Relaxed structures: Os3Sr on amorphous ZrO2

The learned potential PET-MAD made the oxide and the electrode by melting and quenching. DFT then relaxed the atoms toward forces of 0.1 eV/Å.

A periodic stack of oxide and electrode (O84Os37Sr12Zr42), relaxed in r2SCAN:
175
Lattice="10.5 0 0 0 10.5 0 0 0 26.3394" pbc="T T T"
O 10.462 7.899 0.047
Zr 0.669 9.776 0.204
Zr 6.469 7.93 0.432
O 6.041 5.978 0.489
Zr 7.851 1.071 0.683
Zr 4.08 9.966 0.743
Zr 3.924 2.881 0.811
O 0.509 4.703 1.073
O 6.518 9.927 1.125
O 2.001 2.224 1.334
O 7.447 3.145 1.276
O 4.54 8.069 1.43
Zr 10.125 6.371 1.486
O 9.874 2.088 1.607
O 8.111 7.758 1.627
O 2.267 10.027 1.742
O 4.642 1.183 1.955
O 3.972 4.478 2.022
O 1.689 7.158 1.965
O 10.409 9.905 2.216
Zr 3.598 6.522 2.548
O 8.832 5.112 2.749
Zr 8.303 9.481 2.698
O 7.691 1.08 2.91
Zr 1.025 1.404 2.875
Zr 8.437 3.041 3.056
Zr 1.263 8.605 3.383
O 10.085 7.303 3.482
Zr 5.681 0.794 3.802
O 3.227 8.129 3.868
O 2.578 2.42 3.997
O 2.437 5.407 4.01
O 5.092 5.914 4.024
O 6.557 9.446 3.953
O 6.079 2.903 4.073
O 10.192 2.458 4.157
Zr 4.072 3.91 4.192
O 1.361 0.046 4.446
Zr 8.935 6.005 4.589
O 9.138 9.66 4.689
O 4.069 0.149 4.812
O 8.255 3.944 5.016
O 7.512 7.128 5.482
O 1.273 8.251 5.606
O 6.676 0.817 5.84
O 10.38 5.303 5.793
Zr 3.438 8.908 5.772
Zr 2.685 1.592 5.898
Zr 2.054 5.534 5.902
Zr 5.462 6.377 5.925
Zr 7.348 9.335 5.869
O 4.394 2.647 6.025
Zr 6.708 2.95 6.135
Zr 10.103 3.145 6.083
Zr 0.065 9.885 6.092
O 1.693 3.551 6.393
O 5.427 8.569 6.508
O 0.45 1.295 6.631
O 3.505 6.837 6.589
O 6.121 4.755 6.81
O 2.786 10.305 7.053
O 8.469 2.642 7.224
O 8.898 9.617 7.23
Sr 4.755 10.065 8.87
Sr 9.002 0.846 9.053
Sr 3.916 5.514 10.429
Os 3.225 1.168 11.164
Os 1.894 3.282 11.185
Sr 8.743 5.905 11.264
Os 7.132 9.303 11.402
Os 0.327 1.479 11.626
Os 4.037 9.248 11.783
Os 9.578 9.487 12.068
Os 5.738 0.649 12.197
Os 5.876 7.392 12.215
Os 1.645 9.876 12.18
Os 8.349 1.383 12.36
Os 0.851 7.489 12.679
Os 3.875 3.146 12.829
Os 1.76 5.007 12.885
Os 6.43 2.94 13.052
Os 3.405 7.22 13.235
Os 9.825 3.322 13.365
Os 5.392 5.231 13.403
Os 3.443 0.588 13.633
Os 10.254 0.573 13.986
Os 1.623 2.566 13.956
Os 7.727 9.937 13.986
Os 9.804 5.904 14.135
Os 5.316 9.12 14.098
Os 7.342 7.283 14.228
Os 9.684 8.402 14.387
Os 7.813 4.618 14.465
Os 1.711 9.088 14.614
Os 8.096 2.088 14.826
Os 5.759 1.051 14.854
Os 3.278 4.805 14.936
Os 1.508 6.56 15.107
Os 5.72 3.702 15.535
Os 1.688 0.756 15.723
Os 3.632 2.378 15.677
Os 3.911 7.59 15.716
Os 5.815 6.227 15.853
Os 3.945 10.096 16.062
Sr 0.315 3.614 16.515
Sr 9.38 10.363 16.858
Sr 8.548 6.383 17.428
Sr 6.345 1.561 18.047
Sr 1.834 8.089 18.09
Sr 4.177 4.827 18.267
Sr 5.696 8.539 18.395
O 7.765 10.01 18.488
Sr 2.379 1.414 18.672
O 0.3 2.829 19.076
O 9.812 5.709 19.608
O 2.122 6.061 19.554
O 7.599 7.597 19.688
O 5.517 3.034 19.945
O 3.523 8.501 20.031
O 8.148 1.586 20.193
O 1.03 0.025 20.327
Zr 0.863 4.434 20.295
Zr 8.024 9.752 20.42
O 5.965 10.014 20.599
Zr 10.232 1.589 20.72
O 3.568 1.335 20.792
O 4.707 5.496 21.01
Zr 8.677 6.62 21.006
Zr 3.135 6.768 21.102
O 9.634 8.43 21.128
Zr 7.118 2.998 21.154
Zr 3.806 3.227 21.34
Zr 4.152 10.01 21.343
O 7.493 4.932 21.407
O 9.845 3.556 21.658
O 2.202 4.751 21.941
Zr 0.621 9.436 22.056
O 1.843 7.692 22.351
O 6.998 7.337 22.52
O 5.569 3.429 22.575
O 4.551 8.272 22.573
O 0.062 0.954 22.67
Zr 5.917 5.655 22.73
O 7.889 10.049 22.715
O 2.542 10 22.95
O 7.793 2.289 23.051
O 9.513 6.102 23.077
O 5.086 0.383 23.152
O 3.208 2.681 23.32
Zr 9.152 4.043 23.523
Zr 6.312 9.076 23.559
O 4.129 5.972 23.715
O 10.23 9.157 23.97
Zr 9.032 0.625 24.079
Zr 2.384 4.78 24.085
Zr 3.12 8.01 24.146
Zr 5.817 2.014 24.16
O 7.238 4.803 24.166
Zr 2.639 1.005 24.27
O 0.485 4.074 24.389
Zr 9.423 7.355 24.675
O 1.879 6.598 24.787
O 7.045 0.657 25.02
O 7.6 8.163 25.01
O 5.017 8.707 25.228
O 9.084 2.652 25.261
O 0.991 1.116 25.373
O 2.528 9.442 25.566
O 4.119 1.111 25.661
O 2.632 3.626 25.735
O 5.522 3.281 25.753
O 8.927 5.793 26.047
O 9.29 10.478 26.038
Zr 7.197 4.584 26.217
Zr 0.517 3.071 26.323

A periodic stack of oxide and electrode (O84Os37Sr12Zr42), relaxed in r2SCAN:
175
Lattice="10.5 0 0 0 10.5 0 0 0 24.7837" pbc="T T T"
Zr 2.093 5.481 0
O 1.002 0.665 0.165
Zr 8.119 2.638 0.166
Zr 2.381 2.225 0.43
O 5.335 6.74 0.627
O 6.355 1.608 0.663
O 8.843 0.716 0.782
O 6.585 4.178 0.765
O 2.807 7.156 1.067
O 0.535 6.008 1.342
O 7.119 9.007 1.265
O 2.743 4.075 1.425
O 8.195 6.491 1.577
O 9.825 8.918 1.644
O 3.984 1.312 1.725
Zr 5.064 3.315 1.667
Zr 10.42 0.458 2.033
Zr 5.874 10.499 2.007
O 9.004 3.148 2.05
O 4.463 9.01 2.096
O 1.441 1.855 2.312
Zr 9.491 5.125 2.469
Zr 4.549 6.954 2.535
Zr 1.043 7.683 2.456
O 1.544 9.677 2.753
O 4.579 4.939 2.935
Zr 8.045 8.09 2.992
O 6.296 2.41 3.141
Zr 2.816 0.717 3.343
O 6.306 6.97 3.486
O 7.174 9.941 3.547
O 9.921 7.121 3.55
O 0.587 4.506 3.68
Zr 2.56 4.531 3.713
O 2.645 6.841 3.704
O 9.647 0.986 3.782
O 3.483 2.726 3.977
Zr 8.379 2.57 4.103
O 8.265 4.678 4.158
O 4.566 0.343 4.392
Zr 5.301 2.505 5.004
O 1.961 0.571 5.238
O 7.78 7.937 5.169
O 7.127 1.553 5.444
Zr 6.747 5.976 5.366
O 2.702 4.92 5.666
O 9.534 9.662 5.722
O 9.615 2.568 5.771
O 5.906 4.177 5.8
Zr 7.347 9.98 5.763
Zr 0.06 0.832 5.996
Zr 2.922 6.999 6.112
Sr 0.07 4.654 6.184
Zr 3.785 0.103 6.292
O 5.024 6.69 6.275
O 0.88 7.092 6.376
Zr 9.444 7.707 6.566
O 4.465 1.942 6.801
O 8.223 5.982 6.776
O 5.679 9.978 6.846
O 3.206 8.822 7.004
Sr 3.901 4.201 7.786
Os 8.991 9.698 8.05
Sr 5.339 8.123 8.406
Os 1.219 6.609 8.495
Sr 6.418 1.42 8.599
Sr 7.854 5.764 9.209
Sr 2.402 9.923 9.23
Sr 10.078 1.714 9.529
Os 1.145 4.479 9.514
Os 10.311 8.341 10.108
Os 8.086 9.558 10.263
Os 2.451 6.708 10.671
Os 3.116 3.85 10.848
Os 4.887 5.849 11.002
Os 4.284 1.702 11.098
Os 10.321 6.011 11.064
Os 5.533 10.15 11.176
Os 6.515 7.765 11.254
Os 8.799 3.913 11.37
Os 6.051 3.602 11.521
Os 1.76 1.364 11.624
Os 7.767 1.367 11.841
Os 3.98 8.283 11.875
Os 1.494 9.016 11.874
Os 0.943 3.946 12.111
Os 8.885 7.611 12.312
Os 9.673 10.233 12.297
Os 7.178 5.652 12.8
Os 9.95 2.166 12.962
Os 3.319 5.264 13.012
Os 7.161 9.52 13.045
Os 3.589 0.089 13.1
Os 1.274 6.591 13.132
Os 5.699 1.513 13.275
Os 3.229 2.742 13.286
Os 9.588 5.291 13.42
Os 7.67 3.303 13.546
Os 5.231 6.89 13.566
Os 1.188 0.286 13.877
Os 5.26 4.067 14.087
Os 10.397 8.537 14.099
Os 2.556 8.555 14.197
Os 5.242 9.167 14.489
Sr 0.935 3.581 15.339
Sr 8.496 0.604 15.353
Sr 7.693 7.03 15.747
Sr 3.94 1.12 16.174
Sr 3.461 6.566 16.324
O 8.151 10.387 17.646
O 7.97 2.805 17.668
O 5.643 6.382 17.703
O 3.303 4.576 17.928
Zr 6.928 1.255 18.443
O 5.117 2.317 18.353
Zr 5.251 4.492 18.406
O 1.762 6.816 18.391
O 8.032 7.869 18.442
O 0.655 2.994 18.517
Zr 5.82 8.169 18.75
O 0.687 10.047 18.782
O 5.514 10.207 18.944
Zr 1.626 4.864 19.031
O 9.974 5.274 19.015
Zr 9.13 3.392 19.137
Zr 9.232 9.592 19.123
O 7.365 4.746 19.534
Zr 1.966 8.48 19.478
O 9.365 1.358 19.679
O 4.028 7.805 19.683
Zr 1.131 1.362 19.927
Zr 8.503 6.466 19.866
O 2.807 10.46 20.047
O 2.871 2.485 20.176
O 10.181 7.952 20.159
Zr 4.484 1.141 20.258
O 6.816 1.863 20.372
O 4.95 5.005 20.358
O 6.616 7.521 20.584
O 8.034 9.863 20.741
O 2.395 5.201 20.801
O 8.672 3.417 21.26
O 0.804 3.178 21.353
Zr 6.5 3.867 21.434
Zr 3.996 6.536 21.421
O 2.051 7.76 21.372
O 0.262 0.437 21.568
O 9.277 6.002 21.712
Zr 8.56 1.277 21.753
O 4.721 2.71 21.824
O 5.279 0.075 21.858
Zr 2.763 3.514 22.093
Zr 6.599 8.956 22.107
Zr 0.19 7.431 22.165
Zr 10.041 4.153 22.742
O 4.874 7.883 22.727
O 6.438 5.29 22.766
O 6.991 2.451 23.017
O 2.839 1.371 23.145
O 3.381 5.423 23.134
Zr 1.406 10.403 23.195
O 7.7 10.435 23.186
O 0.688 5.915 23.346
O 9.512 2.22 23.408
O 10.231 8.931 23.405
Zr 5.276 1.404 23.551
O 7.581 7.826 23.591
O 2.455 8.866 23.777
O 1.473 3.585 23.906
O 8.798 4.584 24.346
O 4.253 2.923 24.516
Zr 7.094 5.946 24.567
Zr 4.164 8.387 24.616
O 5.108 10.113 24.569
Zr 8.59 9.321 24.681

A periodic stack of oxide and electrode (O84Os37Sr12Zr42), relaxed in r2SCAN:
175
Lattice="10.5 0 0 0 10.5 0 0 0 24.5808" pbc="T T T"
O 4.843 2.762 0.065
O 2.721 6.088 0.308
Zr 7.385 5.869 0.429
Zr 9.286 9.09 0.367
Zr 9.957 4.022 0.607
Zr 3.953 7.594 0.563
O 5.129 9.3 0.728
O 8.711 2.337 0.915
O 5.446 6.346 1.101
O 2.846 0.912 1.21
O 7.765 7.771 1.189
O 2.233 8.479 1.245
O 0.741 2.391 1.284
Zr 6.63 2.469 1.257
O 0.264 10.388 1.373
O 1.094 4.744 1.484
O 10.263 7.704 1.477
O 3.585 4.094 1.912
O 6.647 4.422 1.878
O 8.854 5.369 1.913
O 5.456 1.018 1.97
O 8.273 10.197 1.978
Zr 1.402 6.634 2.082
Zr 6.358 9.664 2.342
Zr 2.124 10.037 2.486
Zr 9.656 1.35 2.644
O 3.431 6.946 2.799
Zr 1.916 3.2 2.889
Zr 4.89 5.281 2.871
Zr 8.773 7.298 3.091
O 7.658 2.112 3.24
O 10.006 3.32 3.233
O 3.963 9.718 3.493
O 1.269 1.205 3.561
O 6.588 8.041 3.561
Zr 8.131 4.161 3.662
O 0.213 6.859 3.749
O 3.523 2.604 4.135
O 5.955 4.022 4.113
O 1.826 4.806 4.053
O 6.367 0.054 4.321
O 1.616 9.089 4.325
O 8.092 5.953 4.455
Zr 4.35 0.934 4.7
O 9.486 0.854 4.699
O 8.954 8.541 4.747
O 4.534 5.972 4.834
Zr 3.591 7.821 4.761
Zr 7.617 1.486 5.298
Zr 0.329 8.001 5.518
Zr 6.933 8.762 5.494
Zr 0.948 0.834 5.62
O 8.228 3.386 5.723
Zr 4.95 4.085 5.869
Zr 1.358 4.859 5.928
O 2.163 7.021 5.949
O 5.559 1.997 6.037
O 4.931 8.655 6.023
O 2.961 0.599 6.095
O 0.896 2.767 6.249
O 10.248 6.109 6.374
O 0.296 9.718 6.734
O 7.46 10.476 6.739
O 3.132 4.476 6.791
O 7.433 7.467 6.914
O 6.237 4.933 6.985
Zr 8.235 5.566 6.997
Sr 5.246 0.369 8.184
Sr 5.134 6.668 8.318
Sr 8.741 9.028 8.322
Sr 2.277 2.895 8.451
Sr 8.454 2.474 8.853
Os 8.556 5.601 9.625
Sr 1.292 6.947 9.922
Sr 1.716 10.162 10.153
Os 0.118 4.185 10.446
Os 4.564 3.126 10.504
Os 6.528 4.694 10.694
Os 7.096 7.461 10.806
Os 4.838 8.966 10.793
Os 2.756 4.717 11.189
Os 9.341 8.842 11.218
Os 7.086 10.124 11.261
Os 6.774 2.158 11.403
Os 4.521 0.835 11.526
Os 2.055 2.269 11.542
Os 10.017 1.829 11.639
Os 4.513 6.613 11.709
Os 8.603 3.948 11.951
Os 9.296 6.474 12.121
Os 3.096 8.733 12.657
Os 0.75 4.242 12.831
Os 6.755 6.012 12.878
Os 0.819 0.148 13.027
Os 0.556 8.155 13.025
Os 2.315 6.328 13.127
Os 6.544 8.562 13.242
Os 8.761 10.139 13.301
Os 6.19 0.627 13.528
Sr 4.84 3.703 13.527
Os 3.192 0.756 13.635
Os 8.206 2.101 13.637
Os 1.931 2.721 14.308
Os 4.519 7.123 14.252
Os 8.609 7.693 14.251
Os 8.343 4.593 14.369
Os 0.046 5.976 14.566
Os 4.604 9.544 14.701
Os 2.317 4.938 15.22
Os 6.479 6.047 15.491
Sr 1.008 9.575 15.913
Os 8.712 6.177 16.344
Sr 10.168 2.938 16.463
Os 4.296 5.605 16.458
Sr 7.594 9.687 16.476
Sr 4.72 2.129 16.558
Zr 4.163 8.309 17.125
O 10.346 0.615 17.529
O 2.109 8.488 17.844
O 6.021 8.508 18.047
O 3.014 2.562 18.224
O 0.58 4.55 18.294
O 8.244 6.043 18.287
O 4.211 10.393 18.268
O 6.18 3.365 18.418
Zr 2.575 4.597 18.367
Zr 6.213 5.385 18.454
O 7.558 0.524 18.901
O 9.089 2.824 19.108
Zr 9.981 0.974 19.361
Zr 3.303 1.151 19.522
Zr 9.522 5 19.479
Zr 5.94 9.809 19.516
O 2.558 6.379 19.551
Zr 1.375 8.138 19.634
Zr 7.137 2.375 19.836
O 10.253 9.534 20.13
O 5.207 1.24 20.207
O 7.607 4.605 20.33
O 2.44 9.856 20.34
O 1.188 1.754 20.35
O 10.29 6.81 20.357
O 5.306 5.692 20.469
O 2.866 4.011 20.556
O 4.83 8.617 20.811
O 7.377 8.946 20.926
O 8.734 1.058 21.337
Zr 3.447 5.908 21.331
O 10.262 4.494 21.367
Zr 1.31 3.289 21.719
O 2.007 7.579 21.705
Zr 9.103 9.559 21.831
O 6.818 2.737 21.859
Zr 6.486 4.754 22.03
Zr 3.243 9.228 22.068
Zr 0.254 6.36 22.375
Zr 6.169 8.449 22.516
O 1.92 5.123 22.695
O 4.579 4.782 22.836
O 4.984 10.173 22.817
O 6.909 6.52 23.05
O 4.243 7.595 23.1
O 10.125 8.218 23.053
Zr 8.265 1.999 23.188
O 2.387 2.598 23.412
O 10.326 2.766 23.397
O 7.74 9.22 23.474
O 2.487 10.427 23.476
O 9.762 0.26 23.587
O 7.572 4.014 23.94
O 9.702 5.637 23.959
O 6.779 1.175 24.233
Zr 1.047 1.131 24.321
Zr 3.348 4.186 24.308
Zr 4.519 0.736 24.515
